Relaxed structures: Fm-3m Cs2TeCl6(110) on Ia-3 Y2O3(110)

2 cells of Cs2TeCl6(110) on 2 of Y2O3(110), with [001] along [001]; the film is strained by +1.9% and +1.9% in the plane and −1.0% along its normal. The learned potential PET-MAD placed the film on the substrate, for up to three pairs of terminations. DFT then relaxed up to 6 Å on each side of the interface, with the rest of the substrate held and the rest of the film rigid, and the same atoms of each slab alone.

The interface (60 Cl, 20 Cs, 120 O, 10 Te and 80 Y atoms), relaxed in r2SCAN+rVV10:
290
Lattice="6.1113 8.6428 0 -12.2227 8.6428 0 0 0 50.4" pbc="T T F"
Y 1.737 5.123 6.839
O -3.744 8.007 6.805
O 5.423 8.007 6.805
O -7.068 9.467 6.792
O 2.099 9.467 6.792
Y -1.319 13.765 6.839
O -5.24 5.138 6.88
O -8.296 13.781 6.88
O -0.431 5.522 7.002
Y -7.842 11.571 7.04
Y 1.325 11.571 7.04
O -3.487 14.165 7.002
O 2.05 3.072 7.126
Y -1.753 7.263 7.054
O -1.006 11.714 7.126
Y -4.809 15.906 7.054
O -2.675 3.271 7.188
Y -4.915 9.826 7.213
Y 4.252 9.826 7.213
O -5.731 11.913 7.188
Y -4.772 6.605 8.418
Y 4.395 6.605 8.418
O -9.924 8.548 8.418
O -0.757 8.548 8.418
O -7.128 6.404 8.549
O 2.039 6.404 8.549
O -0.489 2.272 8.703
Y -1.496 4.283 8.669
Y -7.665 8.625 8.736
Y 1.502 8.625 8.736
O -3.545 10.914 8.703
Y -4.552 12.926 8.669
O -2.563 6.33 8.824
O -5.618 14.972 8.824
Y -10.536 10.656 9.021
Y -1.369 10.656 9.021
O -5.429 8.737 9.071
O 3.738 8.737 9.071
O -8.204 10.816 9.064
O 0.963 10.816 9.064
Y -1.328 7.403 10.434
Y -4.384 16.046 10.434
O -2.573 3.25 10.482
O -5.1 5.609 10.461
O -5.628 11.893 10.482
O -8.156 14.252 10.461
Y -1.347 1.367 10.645
O -0.473 5.261 10.566
Y -4.403 10.01 10.645
O -3.529 13.904 10.566
O 2.052 3.471 10.731
Y -7.439 5.679 10.665
Y 1.728 5.679 10.665
O -1.004 12.114 10.731
O -8.332 7.836 10.807
O 0.835 7.836 10.807
O -11.372 9.431 10.82
O -2.205 9.431 10.82
Y -4.769 3.394 10.886
Y -7.825 12.037 10.886
O -5.25 8.638 12.195
O 3.917 8.638 12.195
Y -1.726 4.462 12.271
O -2.329 6.713 12.276
Y -4.782 13.105 12.271
O -5.385 15.356 12.276
O -8.44 10.482 12.433
O 0.727 10.482 12.433
Y 1.528 2.161 12.514
Y -4.583 6.482 12.514
Y 4.583 6.482 12.514
Y -1.528 10.803 12.514
O -0.727 2.482 12.595
O -3.782 11.125 12.595
O -3.917 4.326 12.833
O -6.838 6.251 12.752
O 2.329 6.251 12.752
Y -7.441 8.502 12.757
Y 1.726 8.502 12.757
O -6.973 12.969 12.833
Y -1.329 0.94 14.142
Y -4.385 9.583 14.142
O 2.194 3.515 14.221
O -0.862 5.123 14.23
O -0.862 12.158 14.221
O -3.917 13.766 14.23
O -11.228 9.496 14.303
O -2.061 9.496 14.303
Y -1.726 7.282 14.385
Y -7.838 11.603 14.385
Y 1.329 11.603 14.385
Y -4.782 15.924 14.385
O -4.05 7.377 14.541
O 5.117 7.377 14.541
O -8.694 7.704 14.468
O 0.473 7.704 14.468
O -6.584 9.722 14.549
O 2.583 9.722 14.549
Y -7.838 5.542 14.629
Y 1.329 5.542 14.629
O -3.782 4.231 15.937
O -6.838 12.874 15.937
O -0.994 2.119 16.019
Y 1.329 2.301 16.013
O -4.05 10.761 16.019
Y -1.726 10.944 16.013
O -6.584 6.624 16.175
O 2.583 6.624 16.175
Y -1.528 4.321 16.257
Y -7.639 8.643 16.257
Y 1.528 8.643 16.257
O -8.694 10.661 16.338
O 0.473 10.661 16.338
Y -4.583 12.964 16.257
Y -4.385 6.342 16.5
O -2.061 6.524 16.494
Y -7.441 14.984 16.5
O -5.117 15.167 16.494
O 0.727 4.412 16.576
O -2.329 13.055 16.576
Y -4.385 3.101 17.885
Y -7.441 11.743 17.885
O -8.694 7.563 17.964
O 0.473 7.563 17.964
O -6.584 9.582 18.045
O 2.583 9.582 18.045
O -11.228 9.908 17.972
O -2.061 9.908 17.972
Y -1.329 1.361 18.128
Y -7.441 5.683 18.128
Y 1.726 5.683 18.128
Y -4.385 10.004 18.128
O -4.05 7.79 18.21
O 5.117 7.79 18.21
O -2.194 3.52 18.283
O -5.25 5.128 18.292
O -5.25 12.163 18.283
O -8.306 13.77 18.292
Y -10.893 7.703 18.371
Y -1.726 7.703 18.371
O 0.85 4.321 19.67
O -2.227 12.964 19.674
Y -7.822 8.804 19.754
Y 1.319 8.793 19.751
O -8.429 11.047 19.768
O 0.724 11.042 19.768
O -2.326 6.164 19.929
O -5.377 14.808 19.918
Y 1.533 2.173 19.987
Y -4.571 6.485 19.991
Y -1.537 10.793 19.984
Y -7.632 15.124 19.998
O -6.835 6.818 20.053
O 2.342 6.823 20.067
O -0.727 1.908 20.234
Y -1.322 4.177 20.21
Y -4.39 12.808 20.224
O -10.03 8.637 20.297
O -3.789 10.569 20.253
O -0.871 8.643 20.353
Y -7.426 5.29 21.607
Y 1.754 5.301 21.639
O -5.14 5.162 21.729
O -3.92 7.834 21.733
O -6.944 9.511 21.695
O 2.177 9.467 21.706
O 5.3 7.787 21.801
O -8.166 13.838 21.759
Y -7.821 11.636 21.93
Y 1.324 11.613 21.915
Y -4.749 15.98 21.862
O 2.115 3.086 21.985
O -2.574 3.382 21.961
O -0.474 5.422 22.019
Y -1.751 7.287 21.985
O -0.996 11.683 22.004
O -5.594 12.042 22.009
O -3.575 14.073 22.068
Y -1.677 1.208 22.221
Y -4.731 9.87 22.264
O -9.906 8.69 23.243
O -7.106 6.544 23.3
O 2.075 6.492 23.433
Y -4.856 6.674 23.423
O -0.346 2.443 23.456
Y 4.338 6.665 23.492
O -0.815 8.616 23.499
Y -1.488 4.306 23.555
Y -7.612 8.647 23.604
Y 1.56 8.645 23.614
Y -4.547 12.98 23.626
O -3.449 11.075 23.693
O -2.715 6.103 23.802
Y -10.454 10.658 23.821
Y -1.294 10.653 23.842
O -5.455 8.686 23.993
O 3.695 8.703 23.978
O 0.889 10.806 23.992
O -8.245 10.856 24.028
O -5.987 14.455 24.232
Cl -11.756 8.954 25.7
Cl -2.591 3.163 25.845
Cl -5.293 5.142 25.786
Cl -8.751 7.486 25.966
Cl 0.965 3.72 26.361
Cs -2.319 6.752 26.662
Cl -2.37 12.605 26.756
Cs -8.193 10.726 27.119
Te -0.798 1.848 27.213
Cs -5.521 14.73 27.286
Te -7.066 6.155 27.375
Cs 0.839 10.714 27.445
Cl -5.647 8.199 27.547
Cl 3.749 8.579 27.525
Cl -11.474 9.631 29.01
Cl -2.047 3.035 29.149
Cl 0.612 7.335 29.067
Cl -2.294 9.467 29.099
Cl -5.427 11.646 29.143
Cl -8.46 13.73 29.12
Cl -5.676 5.058 29.192
Cl -8.539 6.957 29.252
Cs 0.722 4.078 30.933
Cl -2.333 6.303 30.88
Te -0.854 8.351 30.913
Cl -8.414 10.576 30.906
Te -6.966 12.676 30.939
Cs -5.447 8.324 30.995
Cs 3.755 8.409 30.98
Cl 0.651 10.443 30.979
Cs -2.417 12.577 30.991
Cl -5.523 14.78 30.968
Cl 0.644 7.292 32.713
Cl -2.364 9.397 32.712
Cl -5.468 11.614 32.713
Cl -8.476 13.718 32.712
Cl -2.363 2.919 32.781
Cl -5.466 5.132 32.782
Cl -8.474 7.24 32.781
Cl -11.578 9.453 32.782
Te -0.86 1.863 34.563
Cl 0.619 3.948 34.565
Te -6.972 6.185 34.563
Cs -2.39 6.18 34.563
Cl -5.493 8.27 34.565
Cl 3.769 8.422 34.562
Cs -8.502 10.501 34.563
Cs 0.668 10.513 34.563
Cl -2.342 12.744 34.562
Cs -5.444 14.834 34.563
Cl -2.364 2.914 36.344
Cl -5.468 5.132 36.346
Cl -8.476 7.236 36.344
Cl -11.579 9.453 36.346
Cl 0.645 7.292 36.416
Cl -2.363 9.401 36.414
Cl -5.466 11.614 36.416
Cl -8.474 13.722 36.414
Cs 0.668 4.031 38.196
Cl -2.342 6.262 38.196
Te -0.86 8.345 38.196
Cs 3.721 8.34 38.196
Cs -5.444 8.352 38.196
Cl 0.619 10.43 38.198
Cl -8.454 10.583 38.196
Te -6.972 12.667 38.196
Cs -2.39 12.662 38.196
Cl -5.493 14.752 38.198
Cl -2.337 2.9 40.014
Cl -5.502 5.144 40.006
Cl -8.448 7.221 40.014
Cl 0.599 7.313 40.037
Cl -2.321 9.372 40.038
Cl -11.613 9.465 40.006
Cl -5.512 11.634 40.037
Cl -8.433 13.693 40.038
Cs -2.492 6.037 41.734
Cs -8.603 10.358 41.734
Cs 0.769 10.655 41.733
Cs -5.343 14.976 41.733
Cl 0.612 3.954 41.817
Cl -5.5 8.275 41.817
Cl 3.764 8.417 41.816
Cl -2.347 12.738 41.816
Te -0.863 1.861 41.883
Te -6.974 6.183 41.883
Cl -2.391 2.936 43.575
Cl -5.443 5.098 43.572
Cl -8.502 7.257 43.575
Cl -11.554 9.419 43.572

The strained slab of Fm-3m Cs2TeCl6(110) alone (60 Cl, 20 Cs and 10 Te atoms), relaxed in r2SCAN+rVV10:
90
Lattice="6.1113 8.6428 0 -12.2227 8.6428 0 0 0 32" pbc="T T F"
Cl -2.401 2.966 6.987
Cl -5.445 5.127 6.989
Cl -8.507 7.289 6.985
Cl -11.558 9.448 6.992
Te -0.871 1.889 8.677
Cl 0.597 3.986 8.743
Te -6.979 6.211 8.673
Cl -5.507 8.303 8.74
Cl 3.761 8.442 8.742
Cl -2.352 12.766 8.742
Cs -2.488 6.059 8.838
Cs -8.606 10.389 8.841
Cs 0.759 10.684 8.841
Cs -5.349 15.005 8.841
Cl -2.348 2.927 10.549
Cl -8.454 7.252 10.546
Cl 0.599 7.347 10.531
Cl -2.328 9.398 10.528
Cl -5.514 11.667 10.529
Cl -8.441 13.718 10.529
Cl 0.603 0.854 10.554
Cl -5.505 5.174 10.551
Cs 0.655 4.051 12.361
Cl -2.342 6.285 12.389
Cs -5.454 8.364 12.36
Te -0.866 8.376 12.372
Cs 3.725 8.384 12.362
Cl 0.602 10.467 12.392
Cl -8.453 10.606 12.391
Te -6.978 12.695 12.371
Cs -2.388 12.708 12.36
Cl -5.51 14.787 12.39
Cl -2.369 2.947 14.22
Cl -5.473 5.16 14.222
Cl -8.48 7.268 14.22
Cl 0.637 7.32 14.152
Cl -2.371 9.425 14.151
Cl -11.584 9.481 14.222
Cl -5.474 11.642 14.152
Cl -8.482 13.746 14.151
Te -0.866 1.891 16.002
Cl 0.612 3.976 16.005
Te -6.978 6.213 16.002
Cs -2.397 6.208 16.002
Cl -5.499 8.298 16.005
Cl 3.763 8.45 16.002
Cs -8.508 10.529 16.002
Cs 0.661 10.541 16.002
Cl -2.348 12.772 16.002
Cs -5.45 14.862 16.002
Cl -2.371 2.943 17.784
Cl -5.474 5.16 17.785
Cl -8.482 7.264 17.784
Cl -11.585 9.481 17.785
Cl 0.639 7.321 17.855
Cl -2.369 9.429 17.853
Cl -5.472 11.642 17.855
Cl -8.48 13.75 17.853
Cs 0.661 4.059 19.635
Cl -2.348 6.29 19.635
Cs -5.45 8.38 19.635
Te -0.867 8.373 19.635
Cs 3.715 8.368 19.635
Cl 0.612 10.458 19.637
Cl -8.46 10.611 19.635
Te -6.978 12.695 19.635
Cs -2.397 12.69 19.635
Cl -5.499 14.78 19.637
Cl -5.508 5.172 21.446
Cl -11.619 9.493 21.446
Cl -2.343 2.928 21.453
Cl -8.455 7.249 21.453
Cl 0.593 7.341 21.476
Cl -2.327 9.4 21.477
Cl -5.518 11.662 21.476
Cl -8.439 13.721 21.477
Cs -2.498 6.065 23.173
Cs -8.609 10.386 23.173
Cs 0.762 10.683 23.172
Cs -5.349 15.004 23.172
Te -0.869 1.889 23.322
Cl 0.606 3.982 23.257
Te -6.98 6.211 23.322
Cl -5.506 8.303 23.257
Cl 3.758 8.445 23.256
Cl -2.353 12.766 23.256
Cl -2.397 2.964 25.015
Cl -5.449 5.126 25.011
Cl -8.508 7.285 25.015
Cl -11.56 9.447 25.011

The interface (60 Cl, 20 Cs, 120 O, 10 Te and 80 Y atoms), relaxed in r2SCAN+rVV10:
290
Lattice="6.1113 8.6428 0 -12.2227 8.6428 0 0 0 50.4" pbc="T T F"
O 0.858 4.26 6.616
O -2.197 12.902 6.616
O -8.394 10.981 6.679
O 0.773 10.981 6.679
O -2.515 5.924 6.834
Y -7.908 8.86 6.805
Y 1.259 8.86 6.805
O -5.571 14.566 6.834
O -6.718 6.985 6.877
O 2.449 6.985 6.877
Y 1.542 2.227 6.984
Y -4.557 6.529 7.011
Y 4.61 6.529 7.011
Y -1.514 10.87 6.984
O -0.659 1.963 7.186
Y -1.24 4.171 7.158
O -9.955 8.663 7.223
O -0.788 8.663 7.223
O -3.715 10.606 7.186
Y -4.295 12.814 7.158
Y -7.443 5.346 8.325
Y 1.724 5.346 8.325
O -5.128 5.229 8.602
Y -1.715 7.266 8.635
O -3.915 7.834 8.56
O 5.252 7.834 8.56
O -6.97 9.462 8.624
O 2.197 9.462 8.624
O -8.183 13.872 8.602
Y -4.771 15.909 8.635
Y -7.813 11.641 8.715
Y 1.353 11.641 8.715
O 2.087 3.109 8.901
O -2.564 3.384 8.857
O -0.466 5.402 8.858
O -0.969 11.751 8.901
O -5.62 12.027 8.857
O -3.521 14.044 8.858
Y -1.69 1.26 8.962
Y -4.746 9.903 8.962
O -7.11 6.441 10.346
O 2.057 6.441 10.346
O -9.899 8.544 10.272
O -0.732 8.544 10.272
Y -4.788 6.633 10.392
Y 4.379 6.633 10.392
O -0.462 2.312 10.538
O -3.517 10.955 10.538
Y -1.515 4.332 10.61
Y -7.643 8.645 10.624
Y 1.524 8.645 10.624
Y -4.57 12.975 10.61
O -2.58 6.342 10.673
O -5.636 14.985 10.673
Y -10.487 10.668 10.841
Y -1.32 10.668 10.841
O -8.169 10.855 10.842
O 0.998 10.855 10.842
O -5.371 8.72 10.934
O 3.796 8.72 10.934
Y -10.496 7.422 12.231
Y -1.329 7.422 12.231
O -2.583 3.242 12.311
O -5.117 5.587 12.319
O -5.638 11.884 12.311
O -8.173 14.229 12.319
O -0.473 5.26 12.392
O -3.529 13.903 12.392
Y -1.329 1.361 12.475
Y -7.441 5.683 12.475
Y 1.726 5.683 12.475
Y -4.385 10.004 12.475
O 2.061 3.468 12.557
O -8.306 7.841 12.63
O 0.861 7.841 12.63
O -11.361 9.449 12.639
O -2.194 9.449 12.639
O -0.994 12.111 12.557
Y -4.782 3.381 12.718
Y -7.838 12.024 12.718
O -5.25 8.638 14.027
O 3.917 8.638 14.027
Y -1.726 4.462 14.103
O -2.329 6.713 14.108
Y -4.782 13.105 14.103
O -5.385 15.356 14.108
Y 1.528 2.161 14.346
Y -4.583 6.482 14.346
Y 4.583 6.482 14.346
O -8.44 10.482 14.265
O 0.727 10.482 14.265
Y -1.528 10.803 14.346
O -0.727 2.482 14.427
O -3.782 11.125 14.427
O -6.838 6.251 14.584
O 2.329 6.251 14.584
Y -7.441 8.502 14.589
Y 1.726 8.502 14.589
O -3.917 4.326 14.665
O -6.973 12.969 14.665
Y -1.329 0.94 15.974
Y -4.385 9.583 15.974
O 2.194 3.515 16.053
O -0.862 5.123 16.062
O -11.228 9.496 16.135
O -2.061 9.496 16.135
O -0.862 12.158 16.053
O -3.917 13.766 16.062
Y -1.726 7.282 16.217
Y -7.838 11.603 16.217
Y 1.329 11.603 16.217
Y -4.782 15.924 16.217
O -8.694 7.704 16.3
O 0.473 7.704 16.3
O -4.05 7.377 16.373
O 5.117 7.377 16.373
O -6.584 9.722 16.381
O 2.583 9.722 16.381
Y -7.838 5.542 16.46
Y 1.329 5.542 16.46
Y 1.329 2.301 17.845
O -3.782 4.231 17.769
Y -1.726 10.944 17.845
O -6.838 12.874 17.769
O -0.994 2.119 17.851
O -4.05 10.761 17.851
O -6.584 6.624 18.007
O 2.583 6.624 18.007
Y -1.528 4.321 18.088
Y -7.639 8.643 18.088
Y 1.528 8.643 18.088
Y -4.583 12.964 18.088
O -8.694 10.661 18.17
O 0.473 10.661 18.17
Y -4.385 6.342 18.332
O -2.061 6.524 18.326
Y -7.441 14.984 18.332
O -5.117 15.167 18.326
O 0.727 4.412 18.408
O -2.329 13.055 18.408
Y -4.383 3.114 19.728
Y -7.433 11.757 19.711
O -8.711 7.542 19.772
O 0.455 7.548 19.784
O -11.217 9.893 19.803
O -2.061 9.897 19.815
Y -1.329 1.36 19.933
Y -7.43 5.667 19.949
Y 1.746 5.673 19.945
O -6.585 9.576 19.867
O 2.583 9.58 19.885
Y -4.395 10.01 19.941
O -4.049 7.797 20.04
O 5.112 7.793 20.038
O -2.179 3.546 20.125
O -5.237 5.15 20.126
O -5.24 12.175 20.139
O -8.297 13.778 20.123
Y -1.75 7.708 20.169
Y -4.807 16.339 20.169
O 0.909 4.266 21.522
O -8.468 11.011 21.545
O 0.663 10.983 21.538
O -2.183 12.897 21.519
Y -7.849 8.749 21.561
Y 1.316 8.746 21.584
O -2.355 6.194 21.788
O -5.414 14.802 21.753
Y -4.638 6.508 21.92
Y 4.549 6.487 21.93
O -6.868 6.794 21.88
O 2.315 6.783 21.886
Y -10.702 10.762 21.886
Y -1.555 10.765 21.894
O -0.723 1.898 22.031
Y -1.339 4.181 22.135
O -3.827 10.512 22.072
O -10.035 8.611 22.166
O -0.877 8.611 22.199
Y -4.412 12.821 22.185
O -5.227 5.021 23.31
Y 1.743 5.146 23.35
O -6.947 9.453 23.431
Y -1.335 13.805 23.36
O 2.165 9.426 23.497
O -8.238 13.706 23.465
O -2.63 3.243 23.551
Y -1.721 7.221 23.561
O 5.327 7.872 23.628
Y -7.853 11.583 23.562
Y 1.304 11.577 23.567
Y -4.783 15.886 23.552
Y 4.235 9.812 23.709
O -3.459 14.22 23.748
O -0.355 5.595 23.788
O -3.795 7.896 23.776
Y -4.935 9.816 23.776
O -5.632 11.891 23.757
O -10.091 11.649 23.875
O -0.993 11.62 23.919
Cl -10.035 8.81 25.74
Cl -6.873 6.559 25.807
Cl -0.76 1.937 26.075
Cl -4.256 4.346 26.103
Cs -1.27 11.792 26.972
Cs 2.037 3.262 27.286
Cs 5.158 7.415 27.273
Cl -7.02 9.708 27.425
Te -8.533 7.613 27.462
Cl -3.94 14.22 27.452
Te -2.551 3.232 27.624
Cl -1.114 5.359 27.576
Cs -4.072 7.419 27.568
Cl 2.123 9.782 27.562
Cl 2.158 6.425 29.204
Cl -10.018 8.674 29.229
Cl -1.039 8.695 29.206
Cl -3.986 10.75 29.221
Cl -7.128 12.986 29.223
Cl -7.134 6.563 29.292
Cl -1.071 2.235 29.434
Cl -3.912 4.199 29.442
Cl 2.16 3.317 31.047
Te 3.629 5.4 31.037
Cl 5.109 7.485 31.01
Te -2.483 9.739 31.041
Cl -1.033 11.817 31.015
Cs -0.915 5.438 31.109
Cl -3.96 7.63 31.091
Cs 2.076 9.661 31.106
Cs -7.055 9.763 31.069
Cs -4.022 14.054 31.052
Cl 2.126 6.468 32.831
Cl -0.978 8.685 32.832
Cl -3.986 10.789 32.831
Cl -7.089 13.006 32.832
Cl -0.976 2.203 32.902
Cl -3.984 4.311 32.9
Cl -7.088 6.524 32.902
Cl -10.095 8.633 32.9
Te -2.482 3.256 34.682
Cs 2.1 3.251 34.682
Cl -1.003 5.341 34.684
Te -8.593 7.577 34.682
Cs -4.012 7.572 34.682
Cs 5.158 7.584 34.682
Cl -7.114 9.662 34.684
Cl 2.148 9.815 34.682
Cs -0.954 11.905 34.682
Cl -3.964 14.136 34.682
Cl -0.978 2.203 36.465
Cl -3.986 4.307 36.464
Cl -7.089 6.524 36.465
Cl 2.127 6.472 36.533
Cl -10.097 8.628 36.464
Cl -0.976 8.685 36.535
Cl -3.984 10.793 36.533
Cl -7.088 13.006 36.535
Cl 2.148 3.333 38.315
Cs -0.954 5.423 38.315
Te 3.63 5.417 38.315
Cl 5.109 7.502 38.318
Cl -3.964 7.654 38.315
Cs -7.065 9.745 38.315
Te -2.482 9.738 38.315
Cs 2.1 9.733 38.315
Cl -1.003 11.823 38.318
Cs -4.012 14.054 38.315
Cl -1.012 2.215 40.126
Cl -3.958 4.292 40.133
Cl -7.123 6.536 40.126
Cl -10.07 8.614 40.133
Cl 2.169 6.443 40.157
Cl -1.022 8.705 40.156
Cl -3.943 10.764 40.157
Cl -7.133 13.027 40.156
Cs 1.998 3.108 41.853
Cl -1.009 5.346 41.937
Cs -4.113 7.429 41.853
Cs 5.258 7.726 41.852
Cl -7.121 9.668 41.937
Cl 2.143 9.809 41.936
Cs -0.853 12.047 41.852
Cl -3.968 14.13 41.936
Te -2.484 3.254 42.002
Te -8.595 7.575 42.002
Cl -0.953 2.169 43.691
Cl -4.012 4.328 43.695
Cl -7.064 6.49 43.691
Cl -10.123 8.649 43.695
